Relaxed crystal structures

La3NiAlS7 (P63), relaxed in r2SCAN:
{"group": "P6_3", "cell": {"a": 10.134, "c": 6.13}, "sites": [["La", "6c", 0.1439, 0.3736, 0], ["Ni", "2a", 0, 0, 0.3053], ["Al", "2b", "1/3", "2/3", 0.4229], ["S", "2b", "1/3", "2/3", 0.7846], ["S", "6c", 0.0875, 0.2227, 0.5644], ["S", "6c", 0.0999, 0.579, 0.2793]]}

La3PdAlS7 (P63), relaxed in r2SCAN:
{"group": "P6_3", "cell": {"a": 10.232, "c": 6.02}, "sites": [["La", "6c", 0.1359, 0.3718, 0], ["Pd", "2a", 0, 0, 0.275], ["Al", "2b", "1/3", "2/3", 0.4201], ["S", "2b", "1/3", "2/3", 0.7872], ["S", "6c", 0.0863, 0.2347, 0.526], ["S", "6c", 0.1026, 0.5842, 0.2747]]}

La3NiAlSe7 (P63), relaxed in r2SCAN:
{"group": "P6_3", "cell": {"a": 10.445, "c": 6.545}, "sites": [["La", "6c", 0.1564, 0.3753, 0], ["Ni", "2a", 0, 0, 0.3191], ["Al", "2b", "1/3", "2/3", 0.4198], ["Se", "2b", "1/3", "2/3", 0.7809], ["Se", "6c", 0.0962, 0.226, 0.581], ["Se", "6c", 0.0915, 0.5671, 0.2796]]}

La3NiInS7 (P63), relaxed in r2SCAN:
{"group": "P6_3", "cell": {"a": 10.197, "c": 6.404}, "sites": [["La", "6c", 0.1469, 0.3944, 0], ["In", "2a", 0, 0, 0.3067], ["Ni", "2b", "1/3", "2/3", 0.4189], ["S", "2b", "1/3", "2/3", 0.7761], ["S", "6c", 0.0922, 0.2348, 0.5666], ["S", "6c", 0.1023, 0.5853, 0.266]]}

Y3NiBS7 (P63), relaxed in r2SCAN:
{"group": "P6_3", "cell": {"a": 9.517, "c": 5.846}, "sites": [["Y", "6c", 0.1457, 0.378, 0], ["Ni", "2a", 0, 0, 0.3163], ["B", "2b", "1/3", "2/3", 0.421], ["S", "2b", "1/3", "2/3", 0.7532], ["S", "6c", 0.093, 0.2355, 0.5744], ["S", "6c", 0.117, 0.5844, 0.2936]]}

La3PdInS7 (P63), relaxed in r2SCAN:
{"group": "P6_3", "cell": {"a": 10.194, "c": 6.507}, "sites": [["La", "6c", 0.1554, 0.3951, 0], ["In", "2a", 0, 0, 0.3116], ["Pd", "2b", "1/3", "2/3", 0.4115], ["S", "2b", "1/3", "2/3", 0.7877], ["S", "6c", 0.097, 0.2345, 0.5724], ["S", "6c", 0.0894, 0.5754, 0.2565]]}

La3NiBSe7 (P63), relaxed in r2SCAN:
{"group": "P6_3", "cell": {"a": 10.556, "c": 6.044}, "sites": [["La", "6c", 0.1328, 0.3729, 0], ["Ni", "2a", 0, 0, 0.2704], ["B", "2b", "1/3", "2/3", 0.4192], ["Se", "2b", "1/3", "2/3", 0.7582], ["Se", "6c", 0.0811, 0.2301, 0.526], ["Se", "6c", 0.1229, 0.5926, 0.295]]}

Y3NiBSe7 (P63), relaxed in r2SCAN:
{"group": "P6_3", "cell": {"a": 9.894, "c": 6.227}, "sites": [["Y", "6c", 0.153, 0.3782, 0], ["Ni", "2a", 0, 0, 0.3257], ["B", "2b", "1/3", "2/3", 0.4211], ["Se", "2b", "1/3", "2/3", 0.7566], ["Se", "6c", 0.099, 0.2378, 0.5846], ["Se", "6c", 0.1107, 0.5775, 0.2925]]}
